Relaxed structures: amorphous Ti60Si33Te7 oxide

A learned potential made each cell by melting and quenching, and DFT then relaxed it at 0 K.

A cell of the glass, with its volume free (O66Si11Te2Ti20), relaxed in r2SCAN+rVV10:
99
Lattice="10.9329 0 0 0 10.9329 0 0 0 10.9329" pbc="T T T"
Ti 3.497 8.433 0.138
Te 7.024 9.321 0.095
O 5.888 5.917 0.167
O 7.091 1.295 0.341
O 8.864 9.66 0.353
O 3.976 4.166 0.582
O 3.999 10.112 0.599
O 1.604 8.375 0.693
O 10.666 0.558 0.795
O 8.596 6.03 0.848
O 0.169 4.957 1.149
Si 5.321 4.833 1.223
Ti 3.253 0.651 1.295
Ti 0.977 6.636 1.379
O 6.948 8.18 1.538
O 6.443 3.754 1.634
O 4.148 7.837 1.706
Ti 6.429 1.966 1.843
O 4.687 1.476 1.994
Si 0.232 0.807 2.318
Ti 8.457 7.235 2.347
O 10.453 7.369 2.408
O 1.855 0.676 2.523
O 4.871 5.533 2.632
O 2.262 6.256 2.6
O 10.913 2.382 2.651
Si 3.806 6.731 2.797
O 7.614 1.451 3.15
Te 9.909 3.881 3.076
O 8.609 8.738 3.326
O 10.405 10.772 3.341
O 7.949 6.005 3.634
O 1.334 8.85 3.782
Ti 10.336 8.997 3.806
O 3.594 2.894 4.123
O 0.365 4.604 4.08
O 3.655 10.48 4.093
O 3.976 7.434 4.282
Si 7.677 2.184 4.599
O 9.105 3.039 4.642
O 6.394 3.189 4.599
Ti 3.157 1.22 4.687
Ti 2.795 8.992 4.686
Ti 7.178 5.983 5.295
Ti 4.78 3.482 5.43
O 5.351 5.423 5.42
O 1.939 6.6 5.491
O 9.93 8.752 5.57
O 1.631 1.244 5.652
Ti 1.216 4.957 5.684
O 7.644 1.233 5.876
Ti 3.725 6.289 5.928
O 7.448 7.671 5.859
O 4.449 1.57 5.992
O 3.041 4.503 6.165
O 8.17 4.95 6.335
O 2.539 9.435 6.434
Si 8.659 8.526 6.562
O 0.278 3.244 6.658
O 10.776 5.642 6.676
O 10.237 0.78 6.906
Si 0.651 1.652 6.885
Ti 9.518 4.067 7.233
O 4.182 7.399 7.212
O 8.113 9.887 7.233
O 5.487 3.439 7.272
Ti 8.475 0.71 7.445
Ti 5.13 1.254 7.777
O 9.168 7.638 7.823
O 4.727 10.39 7.819
Ti 3.565 9.026 7.856
O 8.679 2.74 8.045
O 1.114 7.584 8.185
O 1.403 1.53 8.322
Ti 10.529 6.624 8.258
O 6.786 1.134 8.463
O 6.341 5.86 8.486
Si 5.592 4.383 8.586
O 3.932 1.959 8.928
O 9.765 4.952 8.863
O 4.113 4.91 9.028
Si 2.398 2.133 9.439
O 2.632 9.194 9.446
O 9.041 0.758 9.532
O 10.849 9.861 9.63
O 6.422 3.531 9.677
O 2.002 3.686 9.778
Si 6.071 6.828 9.77
O 4.818 7.888 9.805
O 7.356 7.86 9.838
Ti 0.93 8.415 9.824
Ti 7.828 2.358 9.888
Si 3.087 4.804 10.288
O 10.73 6.893 10.262
Si 9.865 10.752 10.539
O 2.464 6.228 10.73
O 2.348 1.336 10.841
O 8.994 3.385 10.85
Ti 9.72 5.089 10.828

A cell of the glass, with its volume free (O68Si11Te3Ti20), relaxed in r2SCAN+rVV10:
102
Lattice="10.9518 0 0 0 10.9518 0 0 0 10.9518" pbc="T T T"
O 0.67 4.968 0.186
O 8.616 5.184 0.206
O 0.831 10.231 0.541
O 4.644 3.202 0.938
O 2.091 7.536 0.919
O 6.779 10.524 0.906
Ti 2.432 5.8 1.189
O 2.773 0.825 1.26
Ti 10.106 5.393 1.319
O 7.343 2.569 1.485
O 6.344 6.416 1.485
O 8.648 8.911 1.527
Ti 9.264 2.21 1.747
O 0.187 1.875 1.9
Ti 1.124 0.389 1.989
Si 7.907 10.265 2.023
O 9.06 0.424 2.174
O 9.476 6.732 2.301
Te 5.865 3.266 2.389
O 9.682 4.024 2.423
O 3.813 5.775 2.369
O 1.013 5.551 2.499
Ti 5.289 6.735 2.993
O 4.576 8.358 3.017
O 5.267 1.674 3.145
O 7.151 10.307 3.443
O 0.637 10.374 3.509
O 6.961 7.639 3.65
O 8.779 2.375 3.848
Ti 8.705 7.19 3.87
O 1.115 7.834 4.146
Ti 5.66 9.424 4.071
O 7.836 5.198 4.195
Ti 0.988 6.026 4.223
O 9.582 8.745 4.287
O 2.354 1.672 4.394
Ti 9.565 4.188 4.503
Si 0.216 9.14 4.462
O 0.463 3.905 4.742
O 4.61 10.736 4.707
Ti 4.179 1.597 4.776
O 4.475 3.419 4.849
O 10.121 6.019 4.751
O 5.364 5.965 4.883
Te 8.933 0.875 4.971
O 2.6 5.59 4.963
Si 6.862 5.59 5.457
Ti 1.267 2.437 5.588
O 10.529 1.519 5.659
O 6.066 8.827 5.729
Ti 3.889 4.853 5.838
O 0.313 9.575 6.049
O 7.544 1.619 6.116
O 9.012 3.763 6.183
O 7.736 6.719 6.247
O 6.511 4.254 6.35
O 2.517 3.428 6.678
O 4.36 1.518 6.754
Si 7.635 3.138 6.788
O 1.61 7.565 6.998
O 1.641 1.102 7.075
Te 5.88 9.901 7.273
O 3.774 5.899 7.419
Si 0.479 8.667 7.384
O 10.047 7.859 7.747
O 4.39 8.799 7.707
O 7.481 9.012 7.804
Ti 8.308 7.414 7.917
Ti 3.247 2.182 7.96
Si 2.424 6.568 7.999
O 7.545 2.986 8.367
O 1.383 5.393 8.36
O 10.015 0.898 8.546
Ti 0.904 0.699 8.61
O 7.732 5.811 8.726
O 0.901 9.606 8.681
O 9.905 4.173 8.935
O 1.235 2.527 9.18
O 4.23 3.158 9.154
O 2.626 7.542 9.32
O 2.765 0.697 9.364
O 7.394 0.759 9.544
Ti 0.656 4.208 9.458
Ti 8.221 4.256 9.509
Ti 4.295 8.469 9.53
O 5.725 9.788 9.513
Si 9.004 0.757 9.806
O 5.391 7.184 10.027
O 8.106 7.805 10.132
O 6.154 4.614 10.326
Si 6.252 0.058 10.435
O 9.293 10.213 10.363
Si 4.618 4.046 10.464
O 4.924 0.903 10.723
O 3.391 5.093 10.688
Ti 1.363 8.689 10.674
O 3.344 9.615 10.744
Si 3.419 0.32 10.824
O 9.299 2.006 10.821
Ti 6.855 6.386 10.751
O 10.617 7.939 10.809
Si 9.186 8.71 10.948

A cell of the glass, with its volume free (O66Si11Te2Ti20), relaxed in r2SCAN+rVV10:
99
Lattice="10.7934 0 0 0 10.7934 0 0 0 10.7934" pbc="T T T"
Ti 10.196 2.804 0.117
O 0.955 3.485 0.272
O 9.621 6.316 0.328
O 1.147 8.888 0.266
O 7.203 1.029 0.366
O 8.4 9.597 0.738
O 3.491 0.34 0.816
O 8.636 3.866 0.846
O 3.758 2.997 0.867
Ti 1.775 5.203 0.897
Ti 8.725 7.817 0.999
O 3.515 5.789 1.29
Si 7.439 10.641 1.489
O 5.975 4.801 1.589
O 3.34 8.723 1.712
O 7.36 7.128 1.905
O 6.029 9.955 1.942
O 1.285 6.572 1.977
O 10.162 2.25 2.054
Ti 0.861 8.617 2.065
O 9.958 8.13 2.338
O 0.712 10.481 2.28
O 1.934 4.011 2.473
Ti 4.421 10.603 2.484
Si 6.406 6.025 2.611
O 5.012 1.494 2.704
Ti 3.663 2.738 2.734
Te 8.567 3.408 2.668
Ti 3.326 7.04 2.682
O 8.142 0.479 2.818
Ti 0.62 1.21 3.106
O 9.914 4.654 3.182
O 5.085 6.775 3.178
O 2.436 1.504 3.271
O 7.473 5.14 3.523
O 1.939 8.356 3.726
Ti 1.12 4.819 3.844
O 4.339 3.785 4.095
O 2.541 5.959 4.217
O 4.179 10.184 4.271
Si 8.657 0.474 4.37
O 10.255 0.766 4.439
Ti 9.072 5.918 4.536
O 0.115 6.304 4.707
O 0.971 3.239 4.809
O 8.028 7.349 4.838
O 7.967 1.761 5.095
O 8.267 9.91 5.105
Ti 1.546 7.476 5.243
O 5.927 8.846 5.581
Si 4.53 4.157 5.655
Si 7.515 8.615 5.687
Si 4.917 10.12 5.704
O 9.049 4.802 5.87
O 4.901 5.724 5.893
O 0.238 8.519 6.041
O 5.789 0.623 6.134
O 5.79 3.348 6.305
Ti 1.547 2.803 6.47
O 3.155 3.791 6.474
O 2.922 7.372 6.483
Ti 6.895 1.988 6.574
O 2.185 1.118 6.746
O 3.882 9.947 6.947
Si 4.267 6.658 7.061
O 7.948 8.341 7.22
O 0.873 4.619 7.323
O 10.703 2.444 7.363
O 9.911 10.609 7.356
O 8.383 2.894 7.476
Ti 9.736 4.19 7.473
Si 0.028 9.262 7.457
Si 2.655 10.678 7.697
O 5.404 7.566 7.786
O 1.49 9.613 7.994
Ti 9.424 1.317 8.207
O 9.002 5.957 8.208
O 3.858 5.662 8.292
O 7.482 0.925 8.399
Si 8.711 7.572 8.402
Ti 2.323 4.714 8.516
O 10.146 8.287 8.567
O 2.736 3.042 9.073
O 2.929 0.293 9.261
O 9.698 3.963 9.429
Ti 5.53 8.214 9.463
O 5.282 1.76 9.553
Si 6.517 0.702 9.698
O 3.741 8.501 9.678
O 6.047 9.954 9.684
O 6.842 4.804 9.822
O 7.823 7.531 9.765
O 10.075 1.287 9.876
O 1.749 5.659 9.93
Ti 8.579 5.329 10.044
Ti 3.605 1.845 10.232
Te 5.147 5.067 10.675
O 5.472 6.913 10.763
Ti 2.805 9.542 10.762

A cell of the glass, with its volume free (O66Si11Te2Ti20), relaxed in r2SCAN+rVV10:
99
Lattice="10.9329 0 0 0 10.9329 0 0 0 10.9329" pbc="T T T"
O 3.512 2.339 0.061
O 0.785 10.563 0.145
Ti 2.635 0.41 0.236
O 8.34 4.98 0.372
O 0.126 5.378 0.353
O 2.416 6.731 0.478
Ti 5.288 2.121 0.947
Si 6.82 5.189 0.886
O 3.037 9.28 0.893
O 0.11 7.97 0.963
Si 0.936 6.532 1.088
O 4.323 0.44 1.382
Ti 8.488 0.962 1.461
O 6.074 3.887 1.52
O 9.325 10.008 1.482
O 6.33 9.392 1.727
Te 0.263 9.692 1.723
O 6.806 1.539 1.876
O 1.904 1.007 2.002
O 6.677 6.324 2.043
Ti 4.617 9.428 2.189
O 1.126 6.229 2.642
O 4.299 2.636 2.651
O 9.337 1.715 2.782
Ti 7.912 9.238 2.843
O 4.479 7.792 2.982
Ti 3.259 1.193 3.101
Ti 5.847 3.433 3.448
O 7.788 10.83 3.484
Ti 5.814 6.689 3.672
O 3.863 10.449 3.684
O 7.803 3.674 3.791
O 10.008 5.085 3.913
O 5.187 4.946 3.998
Si 0.558 5.731 4.045
O 6.817 8.319 4.012
O 9.396 8.572 4.019
Ti 7.896 1.646 4.231
O 1.518 4.417 4.412
O 6.121 2.002 4.576
Si 8.572 4.857 4.622
O 2.434 1.88 4.723
O 7.672 6.183 4.671
O 1.677 9.364 4.787
O 0.673 6.885 5.116
Te 0.951 2.848 5.265
Ti 8.139 8.092 5.408
Ti 3.32 9.774 5.505
Ti 0.204 8.654 5.603
O 5.154 9.448 5.593
O 5.122 6.701 5.694
O 8.669 1.518 5.791
O 7.866 9.829 5.961
O 10.456 10.407 5.996
O 8.878 4.331 6.145
O 9.543 7.577 6.579
O 3.353 0.072 6.808
O 3.755 4.692 6.805
Si 5.111 5.55 6.832
O 3.319 8.253 6.827
Ti 9.018 10.907 6.826
O 6.373 4.582 6.85
Ti 5.349 8.29 6.881
O 1.417 3.549 6.966
O 7.102 7.647 7.015
O 0.825 8.615 7.321
Si 7.872 4.358 7.43
Si 2.389 4.706 7.658
O 1.825 6.2 7.774
Si 2.094 7.806 7.831
Ti 4.523 0.352 8.183
O 5.07 6.51 8.235
Ti 8.743 7.493 8.236
O 6.601 0.521 8.259
O 7.839 3.018 8.295
O 9.61 1.067 8.439
O 3.984 2.109 8.383
O 8.321 5.544 8.44
O 5.336 9.396 8.406
O 8.655 9.46 8.414
O 2.597 4.172 9.175
O 10.381 3.721 9.252
O 2.434 8.288 9.332
Ti 7.074 9.743 9.256
Ti 7.544 1.653 9.431
Si 2.933 2.629 9.503
O 9.954 6.998 9.488
Ti 10.547 1.995 9.623
O 7.095 7.79 9.635
O 1.548 1.727 9.717
Si 5.735 6.883 9.71
O 3.617 10.875 9.706
Ti 9.678 5.268 10.076
O 6.128 2.319 10.29
O 5.962 5.497 10.468
O 4.692 7.752 10.585
O 7.503 10.875 10.557
Si 3.117 8.02 10.754
O 9.141 1.892 10.873

A cell of the glass, with its volume free (O68Si11Te3Ti20), relaxed in r2SCAN+rVV10:
102
Lattice="10.9432 0 0 0 10.9432 0 0 0 10.9432" pbc="T T T"
Ti 9.18 9.156 0.008
Ti 3.778 3.033 0.052
O 7.595 3.536 0.121
O 6.71 1.113 0.327
O 5.162 9.591 0.314
Si 5.062 8.014 0.513
O 3.907 1.128 0.673
O 1.542 3.119 0.671
O 1.009 5.937 0.914
O 9.87 4.226 1.119
O 9.385 10.637 1.11
Ti 5.329 0.28 1.232
O 8.151 8.226 1.224
O 2.413 9.168 1.435
Te 9.217 1.507 1.545
O 4.53 3.49 1.634
Ti 2.076 7.325 1.707
Te 0.675 4.362 1.844
O 5.495 7.795 2.09
O 3.426 6.298 2.348
Te 1.945 10.678 2.455
O 10.771 1.793 2.588
O 6.827 10.314 2.629
Ti 7.381 8.595 2.801
O 5.254 1.204 2.918
Ti 5.469 3.225 3.186
O 0.358 9.953 3.192
O 1.353 7.51 3.275
O 7.137 2.619 3.45
Ti 4.815 6.637 3.466
O 5.549 5.042 3.623
O 1.94 2.618 3.793
O 3.293 10.264 3.754
O 8.866 8.751 3.862
Ti 6.798 0.801 3.974
O 8.715 0.458 4.151
O 6.62 7.466 4.229
Ti 0.281 2.242 4.524
O 10.035 3.661 4.519
Ti 9.914 10.089 4.466
O 3.748 7.601 4.739
O 2.598 5.173 4.788
O 10.884 6.123 4.837
O 4.612 2.868 4.902
Ti 1.657 6.766 4.986
Ti 2.772 3.459 5.213
O 8.296 5.588 5.21
O 5.806 10.686 5.177
O 0.276 0.564 5.281
Ti 3.592 9.306 5.323
Si 9.816 5.035 5.372
Si 7.252 6.776 5.568
O 1.819 9.07 5.67
O 7.052 1.934 6.026
O 1.192 2.888 6.117
O 5.899 6.273 6.32
O 10.057 9.677 6.414
O 2.568 0.532 6.607
O 8.004 7.822 6.56
Ti 5.28 2.558 6.677
Ti 1.082 10.471 6.713
O 1.636 6.78 6.796
Si 5.782 10.487 6.811
O 10.143 4.745 6.935
O 4.687 9.299 6.888
O 3.463 3.107 7.051
O 9.582 2.198 7.301
Ti 8.023 1.274 7.384
O 7.363 10.378 7.353
O 5.202 0.914 7.516
O 5.841 4.013 7.537
Ti 2.104 2.042 7.729
Ti 9.04 8.741 7.692
Si 5.72 5.607 7.784
Si 10.173 3.548 8.001
Si 1.045 7.43 8.126
O 10.357 7.513 8.125
O 1.431 9.051 8.285
O 0.759 0.579 8.352
O 4.372 6.152 8.508
O 7.069 5.959 8.608
O 0.67 3.13 8.652
O 7.459 1.968 8.907
O 9.659 10.129 9.235
O 9.406 4.132 9.288
O 1.81 6.631 9.302
O 2.685 2.052 9.48
O 8.118 8.264 9.468
Ti 0.511 10.013 9.652
Si 3.307 6.172 9.75
Si 7.453 6.844 9.892
O 5.265 2.952 9.964
Ti 0.905 1.935 10.263
Si 6.726 2.398 10.279
O 3.286 4.736 10.428
O 6.075 7.089 10.639
O 10.05 1.964 10.816
Si 8.887 4.462 10.753
O 8.503 6.015 10.792
O 1.148 0.246 10.905
O 3.635 7.353 10.905
O 10.895 8.663 10.87

A cell of the glass, with its volume free (O66Si11Te2Ti20), relaxed in r2SCAN+rVV10:
99
Lattice="10.7348 0 0 0 10.7348 0 0 0 10.7348" pbc="T T T"
O 9.344 1.872 0.053
O 4.007 7.484 0.244
O 0.812 8.017 0.338
O 6.733 7.402 0.356
Ti 6.938 5.615 0.465
O 2.69 10.338 0.472
O 9.684 10.031 0.552
Ti 5.572 8.855 0.699
O 3.586 3.139 1.049
Ti 2.201 7.018 1.001
Ti 8.162 0.46 1.178
O 6.832 1.714 1.471
O 7.076 9.681 1.615
O 1.236 5.666 1.825
O 0.636 2.856 1.99
O 6.678 4.966 2.138
O 4.68 9.62 2.234
Ti 2.878 10.015 2.213
O 2.556 8.131 2.305
O 9.282 0.901 2.548
Si 3.448 2.624 2.586
O 2.62 1.215 2.733
O 9.273 4.695 2.68
Ti 0.338 4.468 2.79
O 0.856 10.037 2.78
Ti 0.318 1.235 2.868
Si 6.415 1.929 3.035
O 4.921 2.511 3.203
Si 7.779 4.476 3.212
O 6.146 7.501 3.411
O 2.822 3.864 3.531
Ti 6.363 9.456 3.562
O 7.446 2.989 3.706
O 6.462 0.537 3.798
O 8.132 9.32 4.137
O 0.733 7.56 4.203
Si 0.972 9.16 4.166
O 0.268 1.791 4.51
O 4.926 5.294 4.491
O 7.536 5.455 4.543
O 2.534 9.596 4.493
O 0.469 4.838 4.567
Si 6.124 6.412 4.573
Si 3.519 4.582 4.827
O 5.154 9.38 4.994
O 10.592 9.769 5.169
Si 8.976 9.961 5.327
Ti 0.7 6.296 5.529
O 2.66 5.789 5.595
Si 3.749 9.836 5.591
O 8.871 0.757 5.825
O 9.354 3.486 5.821
O 3.69 0.653 6.018
O 3.458 3.553 6.126
O 6.277 7.056 6.055
Ti 10.213 1.921 6.243
O 9.612 6.414 6.24
Ti 8.403 4.834 6.379
O 8.512 9.046 6.611
O 3.384 8.85 6.814
O 1.261 1.719 6.928
O 6.833 4.174 6.942
O 0.882 7.883 6.903
Ti 3.011 1.773 7.275
Ti 2.85 4.927 7.421
O 0.917 5.108 7.374
Ti 6.633 8.226 7.406
Ti 9.595 7.856 7.537
O 6.246 10.066 7.644
Si 2.252 8.177 7.728
O 4.572 5.113 7.943
O 5.193 2.056 8.146
O 9.593 1.863 8.214
O 9.135 4.625 8.153
O 2.834 6.75 8.264
O 7.991 7.326 8.265
Ti 5.869 3.704 8.392
O 2.727 3.399 8.617
Si 10.588 5.236 8.598
O 5.398 7.67 8.642
O 3.189 0.679 8.764
O 9.897 9.234 8.948
Ti 6.125 0.47 8.972
O 10.423 6.778 9.015
O 2.001 9.098 9.005
O 7.227 2.953 9.398
Ti 9.727 0.556 9.461
Ti 4.432 6.442 9.463
O 0.795 0.616 9.725
Si 2.187 10.548 9.676
O 7.754 0.237 9.787
Ti 8.924 3.352 9.767
O 0.177 4.205 9.801
O 5.639 5.027 10.038
O 5.303 10.101 10.198
O 2.709 5.329 10.428
Te 2.107 3.534 10.489
Te 9.75 8.259 10.631
O 8.503 4.9 10.727
